Relaxed structures from a DFT study of the reaction NH3(g) + H* → NH2* + H2(g) (exchange with a surface group; the two bonds swap partners) at a surface C atom on H-covered 4H-SiC(000-1)

They can include metastable forms and reference structures, such as a clean host or a free molecule. Learned potentials proposed many of the starting structures, and made any amorphous part.

A slab (C48H27NSi48), relaxed in r2SCAN+rVV10 with the first 36 atoms held:
124
Lattice="10.6518 0 0 -5.3259 9.2247 0 0 0 27.5" pbc="T T F"
H 3.551 0 6
H 8.877 0 6
H 0.888 1.538 6
H 6.213 1.538 6
H -1.775 3.075 6
H 3.551 3.075 6
H 0.888 4.612 6
H 6.213 4.612 6
H -1.775 6.15 6
H 3.551 6.15 6
H -4.438 7.687 6
H 0.888 7.687 6
Si 3.551 0 7.49
Si 8.877 0 7.49
Si 0.888 1.538 7.49
Si 6.213 1.538 7.49
Si -1.775 3.075 7.49
Si 3.551 3.075 7.49
Si 0.888 4.612 7.49
Si 6.213 4.612 7.49
Si -1.775 6.15 7.49
Si 3.551 6.15 7.49
Si -4.438 7.687 7.49
Si 0.888 7.687 7.49
C 0 0 8.117
C 5.326 0 8.117
C 2.663 1.538 8.117
C 7.989 1.538 8.117
C 0 3.075 8.117
C 5.326 3.075 8.117
C -2.663 4.612 8.117
C 2.663 4.612 8.117
C 0 6.15 8.117
C 5.326 6.15 8.117
C -2.663 7.687 8.117
C 2.663 7.687 8.117
Si 0 0 10.007
Si 5.326 0 10.007
Si 2.663 1.537 10.007
Si 7.989 1.537 10.007
Si 0 3.075 10.007
Si 5.326 3.075 10.008
Si -2.663 4.612 10.007
Si 2.663 4.612 10.007
Si 0 6.15 10.008
Si 5.326 6.15 10.007
Si -2.663 7.687 10.007
Si 2.663 7.687 10.007
C 3.551 0 10.642
C 8.876 0 10.641
C 0.888 1.537 10.642
C 6.214 1.537 10.642
C -1.775 3.075 10.641
C 3.55 3.075 10.642
C 0.888 4.612 10.642
C 6.214 4.612 10.641
C -1.775 6.15 10.642
C 3.55 6.15 10.641
C -4.438 7.687 10.642
C 0.888 7.687 10.642
Si 3.551 0 12.525
Si 8.876 0 12.525
Si 0.888 1.538 12.526
Si 6.214 1.537 12.525
Si -1.776 3.075 12.524
Si 3.551 3.075 12.526
Si 0.888 4.612 12.526
Si 6.214 4.612 12.525
Si -1.775 6.15 12.525
Si 3.551 6.15 12.524
Si -4.438 7.687 12.525
Si 0.888 7.687 12.525
C 1.776 0 13.155
C 7.101 0 13.155
C -0.888 1.537 13.153
C 4.438 1.537 13.155
C 1.775 3.075 13.157
C 7.101 3.075 13.155
C -0.888 4.612 13.155
C 4.439 4.613 13.153
C -3.55 6.15 13.155
C 1.775 6.15 13.155
C -0.888 7.687 13.155
C 4.438 7.687 13.155
Si 7.101 0.001 15.046
Si 4.439 1.54 15.047
Si 9.762 1.537 15.042
Si 1.778 3.075 15.049
Si 7.1 3.075 15.047
Si -0.888 4.612 15.046
Si 4.438 4.612 15.043
Si 7.101 6.149 15.046
Si 1.777 6.151 15.046
Si -0.887 7.687 15.045
Si 4.437 7.687 15.046
Si -3.551 9.223 15.045
C 3.551 0 15.643
C 8.876 0 15.642
C 0.886 1.536 15.641
C 6.214 1.537 15.643
C -1.775 3.074 15.642
C 3.553 3.076 15.643
C 0.888 4.613 15.644
C 6.213 4.612 15.642
C -1.775 6.15 15.642
C 3.551 6.149 15.642
C -4.438 7.687 15.643
C 0.888 7.687 15.642
H 8.876 0.002 16.743
H 0.869 1.527 16.741
H 6.211 1.54 16.744
H -1.775 3.072 16.743
H 3.572 3.09 16.743
H 0.885 4.625 16.745
H 6.207 4.61 16.743
H -1.775 6.15 16.743
H 3.552 6.143 16.743
H 0.888 7.687 16.743
H 6.212 7.685 16.744
H -1.766 9.215 16.744
H 2.595 1.604 18.402
H 1.771 2.991 18.523
N 2.472 2.423 18.986
H 2.055 2.102 19.853

A slab (C48H25NSi48), relaxed in r2SCAN+rVV10 with the first 36 atoms held:
122
Lattice="10.6518 0 0 -5.3259 9.2247 0 0 0 27.5" pbc="T T F"
H 3.551 0 6
H 8.877 0 6
H 0.888 1.538 6
H 6.213 1.538 6
H -1.775 3.075 6
H 3.551 3.075 6
H 0.888 4.612 6
H 6.213 4.612 6
H -1.775 6.15 6
H 3.551 6.15 6
H -4.438 7.687 6
H 0.888 7.687 6
Si 3.551 0 7.49
Si 8.877 0 7.49
Si 0.888 1.538 7.49
Si 6.213 1.538 7.49
Si -1.775 3.075 7.49
Si 3.551 3.075 7.49
Si 0.888 4.612 7.49
Si 6.213 4.612 7.49
Si -1.775 6.15 7.49
Si 3.551 6.15 7.49
Si -4.438 7.687 7.49
Si 0.888 7.687 7.49
C 0 0 8.117
C 5.326 0 8.117
C 2.663 1.538 8.117
C 7.989 1.538 8.117
C 0 3.075 8.117
C 5.326 3.075 8.117
C -2.663 4.612 8.117
C 2.663 4.612 8.117
C 0 6.15 8.117
C 5.326 6.15 8.117
C -2.663 7.687 8.117
C 2.663 7.687 8.117
Si 0 0 10.008
Si 5.326 0 10.008
Si 2.663 1.537 10.007
Si 7.989 1.537 10.008
Si 0 3.075 10.008
Si 5.326 3.075 10.007
Si -2.662 4.612 10.007
Si 2.663 4.613 10.007
Si 0 6.15 10.007
Si 5.326 6.15 10.007
Si -2.663 7.687 10.008
Si 2.663 7.688 10.007
C 3.551 0 10.642
C 8.876 0 10.642
C 0.888 1.538 10.642
C 6.213 1.537 10.642
C -1.776 3.075 10.642
C 3.551 3.075 10.64
C 0.888 4.612 10.642
C 6.214 4.612 10.64
C -1.775 6.15 10.642
C 3.55 6.15 10.64
C -4.438 7.687 10.642
C 0.887 7.687 10.642
Si 3.549 -0.001 12.526
Si 8.876 0.001 12.526
Si 0.888 1.536 12.526
Si 6.213 1.538 12.525
Si -1.775 3.074 12.526
Si 3.551 3.076 12.521
Si 0.888 4.613 12.525
Si 6.215 4.613 12.523
Si -1.775 6.15 12.526
Si 3.55 6.152 12.523
Si -4.438 7.687 12.525
Si 0.887 7.687 12.526
C 4.439 4.614 13.146
C 1.775 -0.001 13.155
C 7.1 0 13.155
C -0.888 1.537 13.156
C 4.437 1.541 13.153
C 1.778 3.075 13.153
C 7.1 3.075 13.156
C -0.887 4.612 13.155
C -3.55 6.149 13.154
C 1.776 6.149 13.156
C -0.888 7.688 13.156
C 4.438 7.687 13.154
Si -0.887 1.535 15.049
Si 4.429 1.531 15.041
Si 1.774 3.063 15.041
Si 7.099 3.073 15.048
Si -0.888 4.609 15.046
Si 4.439 4.613 15.032
Si 1.774 6.147 15.048
Si 7.1 6.148 15.044
Si -0.89 7.686 15.049
Si 4.437 7.686 15.045
Si -3.551 9.224 15.048
Si 1.772 9.223 15.046
C 0.885 1.533 15.643
C 6.207 1.536 15.645
C 8.875 3.072 15.643
C 0.89 4.606 15.645
C 6.212 4.611 15.642
C -1.776 6.146 15.642
C 3.55 6.147 15.643
C 0.886 7.685 15.643
C 6.212 7.684 15.641
C -1.778 9.22 15.644
C 3.547 9.222 15.642
C 3.551 3.075 15.676
H 3.545 0.015 16.743
H 0.904 1.541 16.743
H 6.219 1.518 16.746
H -1.774 3.073 16.744
H 0.869 4.605 16.745
H 6.216 4.628 16.743
H -1.778 6.148 16.743
H 3.562 6.161 16.743
H 0.886 7.688 16.744
H 6.213 7.686 16.742
H 3.549 9.222 16.743
N 3.519 3.026 17.174
H 4.467 3.029 17.542
H 3.083 3.869 17.539
